Relaxed point defects in HfBe4N4 (R3m)

Each is one defect in a periodic cell, named by the atoms that it adds and removes. Nearby atoms may have rearranged, and its site needn't be the most stable one. Unless it was free, the lattice is the bulk crystal's, which may come from another functional.

One N vacancy (Be48Hf12N47), relaxed in r2SCAN:
107
Lattice="9.0511 5.2257 0 -9.0511 -15.677 0 3.017 -3.4838 -9.6639" pbc="T T T"
Hf 1.513 -6.087 -9.65
Hf -4.536 -16.545 -9.583
Hf -3.021 -13.933 -9.585
Hf -0.002 -13.947 -9.612
Hf -1.496 -11.335 -9.593
Hf 1.505 -11.326 -9.64
Hf 0.007 -8.708 -9.604
Hf 3.022 -8.685 -9.608
Hf 4.533 -6.08 -9.62
Hf 7.524 -0.879 -9.61
Hf 3.015 -3.485 -9.355
N -3.02 -15.676 -8.504
N -1.508 -13.069 -8.504
N 1.446 -13.026 -8.456
N 0.007 -10.446 -8.518
N 2.999 -10.441 -8.537
N 1.5 -7.827 -8.527
N 4.527 -7.825 -8.513
N 6.044 -5.212 -8.546
N 4.592 -2.588 -8.458
N 7.537 -2.624 -8.54
N 9.046 -0.015 -8.544
N 3.013 -5.292 -8.45
Be 2.71 -10.247 -6.971
Be 6.369 -5.059 -6.982
Be 9.019 -0.365 -6.98
Be -3.075 -15.655 -6.871
Be -1.506 -13.151 -6.877
Be 1.249 -12.892 -6.856
Be -0.004 -10.386 -6.88
Be 1.463 -7.869 -6.892
Be 4.594 -7.795 -6.889
Be 7.585 -2.637 -6.905
Be 4.802 -2.481 -6.857
Be 2.992 -5.545 -6.848
N -3.02 -13.93 -6.058
N 1.502 -11.255 -6.079
N -1.508 -11.23 -6.085
N 2.934 -8.751 -6.113
N -0.003 -8.705 -6.086
N 1.438 -6.128 -6.083
N 6.103 -3.515 -6.105
N 7.605 -0.915 -6.113
N 4.419 -6.208 -5.983
N 4.666 -0.912 -5.983
N 9.009 1.887 -5.991
Be -4.623 -14.81 -5.409
Be -3.003 -12.124 -5.418
Be 4.693 -4.468 -5.439
Be 1.314 -4.416 -5.445
Be 3.047 -1.562 -5.448
Be 7.601 0.806 -5.408
Be -0.125 -12.105 -5.346
Be -1.444 -9.553 -5.322
Be 1.474 -9.505 -5.31
Be 3.025 -7.164 -5.336
Be -0.042 -7.038 -5.33
Be 6.183 -1.69 -5.347
Be -3.017 -13.936 -4.045
Be 4.477 -6.134 -3.997
Be 3.015 -3.49 -4.018
Be 4.583 -0.887 -4.014
Be 9.037 1.806 -3.967
Be 1.498 -11.317 -3.892
Be 1.51 -6.109 -3.92
N -4.533 -14.813 -3.78
N -3.024 -12.184 -3.782
Be -3.004 -8.708 -3.812
N 4.527 -4.363 -3.819
N 1.501 -4.348 -3.824
N 3.024 -1.744 -3.824
N 7.551 0.871 -3.78
N -0.02 -12.142 -3.727
Be -1.537 -11.297 -3.748
N -1.507 -9.569 -3.697
N 1.486 -9.589 -3.69
Be -0.005 -8.707 -3.657
N 0.01 -6.977 -3.709
N 2.984 -7.005 -3.73
N 6.08 -1.754 -3.735
Be -6.054 -13.97 -3.568
Be -1.481 -6.09 -3.647
Be -3.126 -12.246 -2.169
Be 4.486 -4.386 -2.171
Be 1.511 -4.309 -2.179
Be 3.126 -1.812 -2.198
Be 4.627 0.816 -2.168
Be 7.547 0.945 -2.159
Be -1.497 -9.611 -2.065
Be 1.42 -9.645 -2.062
Be 0.05 -6.912 -2.097
Be 2.993 -6.929 -2.114
Be 6.009 -1.75 -2.122
Be 9.062 3.561 -2.094
N -6.049 -13.931 -1.411
N -4.542 -11.328 -1.388
N -3.023 -8.718 -1.38
N -1.495 -6.088 -1.419
N 1.505 -6.089 -1.372
N 0.006 -3.468 -1.384
N 3.025 -3.478 -1.412
N 4.541 -0.889 -1.407
N 6.029 1.743 -1.403
N -1.483 -11.291 -1.337
N -0.002 -8.734 -1.344
N 1.454 -0.843 -1.324
Hf 3.015 0.001 -0.011
